Relaxed crystal structures

Mo4MnSiB2 (I4/mcm), relaxed in r2SCAN:
{"group": "I4/mcm", "cell": {"a": 5.915, "c": 11.082}, "sites": [["Mn", "4c", 0, 0, 0], ["Mo", "16l", 0.1687, 0.6687, 0.1364], ["Si", "4a", 0, 0, 0.25], ["B", "8h", 0.3804, 0.8804, 0]]}

W4MnB5 (Cmcm), relaxed in r2SCAN:
{"group": "Cmcm", "cell": {"a": 3.142, "b": 41.712, "c": 3.068}, "sites": [["Mn", "4c", 0, 0.0264, 0.25], ["W", "4c", 0, 0.6267, 0.25], ["W", "4c", 0, 0.4324, 0.25], ["W", "4c", 0, 0.2284, 0.25], ["W", "4c", 0, 0.8306, 0.25], ["B", "4c", 0, 0.4879, 0.25], ["B", "4c", 0, 0.0839, 0.25], ["B", "4c", 0, 0.891, 0.25], ["B", "4c", 0, 0.6866, 0.25], ["B", "4c", 0, 0.2886, 0.25]]}

W5Mn2B13 (P-6m2), relaxed in r2SCAN:
{"group": "P-6m2", "cell": {"a": 2.906, "c": 25.398}, "sites": [["B", "1e", "2/3", "1/3", 0], ["Mn", "2h", "1/3", "2/3", 0.0506], ["B", "2i", "2/3", "1/3", 0.107], ["B", "2h", "1/3", "2/3", 0.1319], ["W", "2i", "2/3", "1/3", 0.1956], ["B", "2h", "1/3", "2/3", 0.2593], ["B", "2i", "2/3", "1/3", 0.2839], ["W", "2h", "1/3", "2/3", 0.3478], ["B", "2i", "2/3", "1/3", 0.4115], ["B", "2h", "1/3", "2/3", 0.4362], ["W", "1f", "2/3", "1/3", 0.5]]}

MnAu3B (Pmmn), relaxed in r2SCAN:
{"group": "Pmmn", "origin": 2, "cell": {"a": 3.034, "b": 2.966, "c": 31.233}, "sites": [["Mn", "2a", 0.25, 0.25, 0.0259], ["Mn", "2b", 0.25, 0.75, 0.0976], ["B", "2a", 0.25, 0.25, 0.9554], ["B", "2b", 0.25, 0.75, 0.9242], ["Au", "2b", 0.25, 0.75, 0.8458], ["Au", "2b", 0.25, 0.75, 0.2176], ["Au", "2b", 0.25, 0.75, 0.7193], ["Au", "2b", 0.25, 0.75, 0.3433], ["Au", "2b", 0.25, 0.75, 0.5941], ["Au", "2b", 0.25, 0.75, 0.4686]]}

Mn4Pd6Hg5B4 (Immm), relaxed in r2SCAN:
{"group": "Immm", "cell": {"a": 3.055, "b": 2.995, "c": 56.831}, "sites": [["Hg", "2a", 0, 0, 0], ["Hg", "4i", 0, 0, 0.067], ["Hg", "4i", 0, 0, 0.134], ["Pd", "4i", 0, 0, 0.5334], ["Pd", "4i", 0, 0, 0.6004], ["Pd", "4i", 0, 0, 0.6679], ["Mn", "4i", 0, 0, 0.1966], ["Mn", "4j", 0.5, 0, 0.7358], ["B", "4i", 0, 0, 0.7083], ["B", "4j", 0.5, 0, 0.2257]]}

Mn2PtAg5B2 (Pmmn), relaxed in r2SCAN:
{"group": "Pmmn", "origin": 2, "cell": {"a": 3.01, "b": 2.959, "c": 30.775}, "sites": [["Mn", "2a", 0.25, 0.25, 0.0263], ["Mn", "2b", 0.25, 0.75, 0.0994], ["B", "2a", 0.25, 0.25, 0.9548], ["B", "2b", 0.25, 0.75, 0.9224], ["Pt", "2b", 0.25, 0.75, 0.8489], ["Ag", "2b", 0.25, 0.75, 0.2138], ["Ag", "2b", 0.25, 0.75, 0.723], ["Ag", "2b", 0.25, 0.75, 0.3407], ["Ag", "2b", 0.25, 0.75, 0.5954], ["Ag", "2b", 0.25, 0.75, 0.4682]]}

Nb4MnB5 (Cmcm), relaxed in r2SCAN:
{"group": "Cmcm", "cell": {"a": 3.269, "b": 42.553, "c": 3.134}, "sites": [["Nb", "4c", 0, 0.0301, 0.25], ["Nb", "4c", 0, 0.6332, 0.25], ["Nb", "4c", 0, 0.4269, 0.25], ["Mn", "4c", 0, 0.2313, 0.25], ["Nb", "4c", 0, 0.8236, 0.25], ["B", "4c", 0, 0.4881, 0.25], ["B", "4c", 0, 0.0913, 0.25], ["B", "4c", 0, 0.8848, 0.25], ["B", "4c", 0, 0.6946, 0.25], ["B", "4c", 0, 0.282, 0.25]]}

Ta4MnB5 (Cmcm), relaxed in r2SCAN:
{"group": "Cmcm", "cell": {"a": 3.253, "b": 42.3, "c": 3.124}, "sites": [["Ta", "4c", 0, 0.03, 0.25], ["Ta", "4c", 0, 0.6331, 0.25], ["Ta", "4c", 0, 0.427, 0.25], ["Mn", "4c", 0, 0.2312, 0.25], ["Ta", "4c", 0, 0.8238, 0.25], ["B", "4c", 0, 0.4878, 0.25], ["B", "4c", 0, 0.0908, 0.25], ["B", "4c", 0, 0.8846, 0.25], ["B", "4c", 0, 0.6941, 0.25], ["B", "4c", 0, 0.282, 0.25]]}
